Relaxed surfaces of Hf4BN2 (C2/m)

Miller indices refer to the conventional cell with roughly a = 11.1 Å, b = 3.2 Å, c = 5.7 Å, beta = 105.5°. A slab's termination, or an adsorbate's site, needn't be the most stable one. Unless it was free, the lattice is the bulk crystal's, which may come from another functional.

A (001) slab (2 B, 8 Hf and 4 N atoms), relaxed in RPBE:
14
Lattice="3.3195 0 0 1.6598 5.5158 0 0 0 24.6813" pbc="T T F"
Hf 3.32 2.023 7.619
N 1.66 3.325 8.176
Hf 3.32 4.898 8.889
B 3.32 0.908 9.548
Hf 1.66 2.408 10.301
N 3.32 3.964 10.931
Hf 1.66 5.322 11.621
Hf 3.32 3.05 13.06
N 1.66 4.409 13.75
Hf 1.66 0.449 14.381
B 3.32 1.948 15.133
Hf 1.66 3.474 15.792
N 3.32 5.047 16.505
Hf 3.32 0.834 17.063
